Relaxed structures: C2/m TiO(20-1) on P-3m1 Sb2Te(0001)

5 cells of TiO(20-1) on 8 of Sb2Te(0001), with [1-32] along [11-20]; the film is strained by +4.6% and −4.7% in the plane and +0.1% along its normal. The learned potential PET-MAD placed the film on the substrate, for up to three pairs of terminations. DFT then relaxed up to 6 Å on each side of the interface, with the rest of the substrate held and the rest of the film rigid, and the same atoms of each slab alone.

The strained slab of C2/m TiO(20-1) alone (75 O and 75 Ti atoms), relaxed in r2SCAN+rVV10:
150
Lattice="-8.6315 0 0 4.3157 -14.9501 0 0 0 24" pbc="T T F"
O -3.767 -13.482 6.636
O -1.177 -10.492 6.637
O 1.412 -7.502 6.636
O -4.63 -4.512 6.637
O -2.04 -1.522 6.637
O 1.897 -13.376 6.663
O -1.135 -13.196 6.67
O -4.145 -10.386 6.662
O 1.455 -10.206 6.671
O -1.556 -7.396 6.663
O -4.587 -7.216 6.672
O 1.034 -4.406 6.662
O -1.998 -4.226 6.672
O -5.009 -1.416 6.662
O -8.04 -1.236 6.671
Ti 3.286 -14.715 6.759
Ti 0.48 -11.999 6.817
Ti -2.755 -11.726 6.758
Ti -5.561 -9.01 6.815
Ti -0.166 -8.736 6.759
Ti -2.972 -6.019 6.816
Ti -6.209 -5.746 6.759
Ti -0.382 -3.028 6.816
Ti -3.619 -2.756 6.759
Ti -6.425 -0.038 6.816
O 3.458 -14.861 8.748
Ti -3.83 -13.408 8.728
Ti -0.962 -13.392 8.744
Ti 1.855 -13.307 8.694
O -2.584 -11.871 8.748
Ti -1.24 -10.419 8.729
Ti 1.628 -10.402 8.744
Ti -4.188 -10.317 8.694
O 0.005 -8.881 8.748
Ti -4.414 -7.412 8.744
Ti 1.348 -7.428 8.728
Ti -1.598 -7.327 8.694
O -6.037 -5.891 8.748
Ti -4.693 -4.438 8.728
Ti -1.825 -4.422 8.744
Ti 0.992 -4.337 8.694
O -3.447 -2.901 8.748
Ti -7.867 -1.432 8.744
Ti -2.104 -1.448 8.728
Ti -5.05 -1.347 8.694
O 0.633 -14.87 8.897
O 3.223 -11.88 8.896
O -2.819 -8.89 8.896
O -0.23 -5.899 8.896
O -6.272 -2.91 8.896
Ti -2.37 -14.805 10.684
Ti 0.219 -11.815 10.684
Ti -5.823 -8.825 10.684
Ti -3.234 -5.835 10.684
Ti -0.644 -2.845 10.684
O -0.855 -13.506 10.831
O -3.825 -13.397 10.817
O 1.83 -13.274 10.84
O 1.734 -10.516 10.831
O -1.236 -10.407 10.818
O -4.212 -10.284 10.84
O -4.308 -7.526 10.831
O 1.354 -7.416 10.817
O -1.623 -7.294 10.84
O -1.719 -4.536 10.831
O -4.689 -4.427 10.818
O 0.967 -4.304 10.84
O -7.76 -1.546 10.831
O -2.099 -1.437 10.818
O -5.075 -1.314 10.84
Ti 3.366 -11.998 11.012
Ti -2.676 -9.008 11.012
Ti -0.087 -6.017 11.013
Ti -6.129 -3.027 11.012
Ti -3.54 -0.037 11.013
O -2.232 -14.907 12.812
Ti -3.823 -13.381 12.827
O 0.357 -11.917 12.812
Ti -1.233 -10.391 12.827
O -5.685 -8.927 12.812
Ti 1.356 -7.401 12.827
O -3.095 -5.937 12.812
Ti -4.686 -4.411 12.827
O -0.506 -2.947 12.812
Ti -2.096 -1.421 12.827
Ti -0.896 -13.447 12.93
Ti 1.96 -13.417 12.903
Ti 1.694 -10.457 12.93
Ti -4.082 -10.427 12.903
Ti -4.348 -7.467 12.93
Ti -1.492 -7.437 12.903
Ti -1.759 -4.476 12.93
Ti 1.097 -4.447 12.903
Ti -7.801 -1.486 12.93
Ti -4.945 -1.457 12.903
O 3.555 -14.912 12.957
O -2.487 -11.922 12.957
O 0.103 -8.932 12.957
O -5.939 -5.942 12.957
O -3.35 -2.952 12.957
O 2.002 -13.471 14.944
O -0.929 -13.412 14.936
O -4.04 -10.481 14.944
O 1.66 -10.422 14.936
O -1.45 -7.491 14.944
O -4.382 -7.432 14.936
O 1.139 -4.501 14.944
O -1.793 -4.442 14.936
O -7.834 -1.452 14.936
O -4.903 -1.511 14.944
Ti 0.596 -14.866 15.034
O -3.848 -13.35 14.953
Ti 3.186 -11.876 15.034
O -1.258 -10.36 14.953
Ti -2.856 -8.886 15.034
O 1.331 -7.37 14.953
Ti -0.267 -5.896 15.034
O -4.711 -4.38 14.953
Ti -6.309 -2.906 15.034
O -2.121 -1.39 14.953
Ti -2.428 -11.969 15.095
Ti 0.161 -8.979 15.095
Ti -5.881 -5.989 15.095
Ti -3.291 -2.998 15.095
Ti -0.702 -0.009 15.095
Ti -0.9 -13.431 16.843
Ti 1.69 -10.441 16.843
Ti -4.352 -7.45 16.843
Ti -1.763 -4.46 16.843
Ti -7.805 -1.47 16.843
Ti 1.914 -13.38 16.944
Ti -4.128 -10.39 16.944
Ti -1.539 -7.4 16.944
Ti 1.05 -4.41 16.944
Ti -4.992 -1.42 16.944
Ti -3.76 -13.459 17.008
Ti -1.171 -10.469 17.008
Ti 1.419 -7.479 17.008
Ti -4.623 -4.489 17.008
Ti -2.034 -1.499 17.008
O -2.25 -14.883 17.34
O 0.7 -14.945 17.26
O 3.289 -11.955 17.26
O 0.339 -11.893 17.34
O -2.753 -8.965 17.26
O -5.703 -8.903 17.34
O -0.163 -5.975 17.26
O -3.113 -5.913 17.34
O -6.205 -2.985 17.26
O -0.524 -2.923 17.34
